Relaxed structures from a DFT study of the aqueous equilibrium [Ru(H2O)6]³⁺ + C2F3O2⁻ ⇌ [Ru(C2F3O2)(H2O)5]²⁺ + H2O; ligand, in any protonation state: trifluoroacetate

They can include metastable forms and fragments. Learned potentials proposed many of the starting structures.

A dissolved species (2 C, 3 F, 10 H, 7 O and 1 Ru atoms, charge +2, doublet), relaxed in B3LYP-D4 in a continuum of water:
23
pbc="F F F"
Ru -0.659 0.478 0.014
O 0.985 -0.538 -0.526
C 1.8 -1.135 0.262
C 2.926 -1.866 -0.528
F 2.405 -2.863 -1.266
F 3.838 -2.392 0.293
F 3.553 -1.021 -1.364
O 1.785 -1.199 1.485
O -0.981 0.757 -2.038
O -2.353 1.543 0.442
O -1.7 -1.263 0.011
O 0.429 2.192 0.026
O -0.375 0.224 2.065
H -0.44 0.167 -2.594
H -1.902 0.613 -2.32
H -3.024 1.64 -0.258
H -2.819 1.342 1.274
H -2.11 -1.543 0.85
H -2.343 -1.412 -0.705
H 0.27 2.833 -0.691
H 0.489 2.685 0.864
H -0.239 1.058 2.548
H 0.464 -0.3 2.158

A dissolved species (2 C, 3 F, 10 H, 7 O and 1 Ru atoms, charge +2, doublet), relaxed in B3LYP-D4 in a continuum of water:
23
pbc="F F F"
Ru 0.485 -0.647 0.044
O -0.271 1.207 0.188
C -1.222 1.695 -0.519
C -1.52 3.175 -0.132
F -1.739 3.294 1.187
F -0.47 3.956 -0.446
F -2.591 3.645 -0.776
O -1.871 1.166 -1.412
O 1.893 0.056 -1.236
O -0.671 -1.191 -1.605
O -0.955 -1.311 1.307
O 1.733 -0.097 1.636
O 1.345 -2.505 -0.017
H 2.808 0.123 -0.907
H 1.92 -0.331 -2.13
H -1.201 -1.994 -1.461
H -1.312 -0.445 -1.744
H -0.692 -1.569 2.21
H -1.581 -1.98 0.973
H 1.922 -0.815 2.267
H 1.381 0.638 2.17
H 1.789 -2.831 0.787
H 0.819 -3.239 -0.383

A dissolved species (2 C, 3 F, 10 H, 7 O and 1 Ru atoms, charge +2, doublet), relaxed in B3LYP-D4 in a continuum of water:
23
pbc="F F F"
Ru -0.799 -0.124 0.153
O 1.002 0.68 -0.227
C 2.071 0.039 -0.525
C 3.278 1.003 -0.735
F 3.52 1.708 0.384
F 4.389 0.334 -1.051
F 3.022 1.878 -1.722
O 2.239 -1.167 -0.653
O -2.685 -0.823 0.529
O -1.502 1.839 0.378
O -1.201 -0.098 -1.838
O -0.167 -2.098 -0.07
O -0.346 -0.148 2.129
H -2.779 -1.74 0.846
H -3.287 -0.264 1.053
H -0.797 2.509 0.319
H -2.166 2.099 -0.285
H -1.868 0.536 -2.161
H -1.363 -0.953 -2.275
H -0.247 -2.63 0.741
H 0.802 -2.047 -0.286
H -0.816 0.474 2.714
H -0.299 -1.01 2.581

A dissolved species (2 C, 3 F, 10 H, 7 O and 1 Ru atoms, charge +2, doublet), relaxed in B3LYP-D4 in a continuum of water:
23
pbc="F F F"
Ru 0.808 0.089 0.024
O -1.144 0.004 0.482
C -2.049 -0.632 -0.167
C -3.446 -0.475 0.505
F -3.805 0.82 0.551
F -4.39 -1.142 -0.163
F -3.421 -0.938 1.767
O -1.942 -1.303 -1.185
O 0.639 -1.028 -1.729
O 0.481 1.82 -0.981
O 2.823 0.221 -0.319
O 1.087 -1.654 1.027
O 1.042 1.125 1.833
H 0.854 -0.524 -2.533
H -0.32 -1.276 -1.797
H 0.667 1.833 -1.938
H 0.829 2.644 -0.595
H 3.311 0.966 0.077
H 3.137 0.115 -1.235
H 1.436 -2.413 0.526
H 1.556 -1.614 1.881
H 0.206 1.473 2.193
H 1.643 1.889 1.777

A dissolved species (2 C, 3 F, 10 H, 7 O and 1 Ru atoms, charge +2, doublet), relaxed in B3LYP-D4 in a continuum of water:
23
pbc="F F F"
Ru -0.178 -0.707 0.367
O -0.887 1.791 -1.695
C 0.255 1.721 -1.26
C 1.318 2.762 -1.723
F 2.295 2.151 -2.417
F 1.885 3.374 -0.67
F 0.779 3.7 -2.506
O 0.76 0.871 -0.445
O 1.661 -1.161 1.265
O -1.999 -0.348 -0.585
O -0.72 0.446 1.946
O -1.009 -2.363 1.233
O 0.377 -1.815 -1.241
H 1.599 -1.349 2.219
H 2.317 -0.446 1.179
H -1.878 0.497 -1.093
H -2.739 -0.2 0.031
H -0.289 0.275 2.803
H -1.67 0.585 2.108
H -1.978 -2.393 1.335
H -0.613 -2.699 2.057
H -0.331 -2.182 -1.801
H 1.047 -2.509 -1.104

A dissolved species with 12 outer waters (2 C, 3 F, 34 H, 19 O and 1 Ru atoms, charge +2, doublet), relaxed in B3LYP-D4 in a continuum of water:
59
pbc="F F F"
Ru 0.859 -0.34 -0.205
O 2.714 -0.859 -0.893
C 3.748 -1.065 -0.18
C 4.993 -1.394 -1.058
F 4.828 -2.579 -1.679
F 6.111 -1.467 -0.328
F 5.179 -0.461 -2.007
O 3.872 -1.047 1.043
O 0.493 0.104 -2.22
O -1.065 0.167 0.317
O 0.259 -2.273 -0.365
O 1.57 1.54 0.031
O 1.305 -0.752 1.785
H 0.538 -0.663 -2.867
H -0.342 0.613 -2.401
H -1.749 -0.188 -0.339
H -1.358 -0.116 1.234
H -0.22 -2.598 0.46
H -0.316 -2.522 -1.147
H 1.808 2.013 -0.816
H 1.153 2.176 0.683
H 1.01 -0.045 2.434
H 2.288 -0.817 1.827
O -1.446 -2.815 -2.326
H -2.069 -2.076 -2.099
H -1.952 -3.639 -2.27
O 0.595 -1.939 -3.878
H -0.197 -2.394 -3.51
H 0.361 -1.703 -4.789
O 2.202 2.324 -2.409
H 1.662 1.552 -2.679
H 1.756 3.095 -2.793
O -0.968 -3.047 1.833
H -1.761 -3.58 1.667
H -1.294 -2.217 2.249
O 1.68 1.325 5.8
H 1.465 2.124 6.309
H 2.643 1.364 5.683
O -1.723 -0.54 2.773
H -1.075 0.061 3.221
H -2.604 -0.291 3.09
O -1.692 1.628 -2.639
H -1.741 2.162 -3.446
H -1.729 2.255 -1.882
O -1.702 2.838 -0.11
H -2.607 3.035 0.177
H -1.551 1.895 0.132
O 0.339 1.053 3.436
H 0.824 1.206 4.284
H 0.323 1.904 2.944
O -5.37 -0.542 -0.679
H -5.506 -1.058 0.131
H -6.001 -0.917 -1.315
O 0.335 3.19 1.68
H -0.467 3.309 1.117
H 0.716 4.071 1.816
O -2.774 -0.62 -1.505
H -2.625 0.156 -2.088
H -3.725 -0.6 -1.232
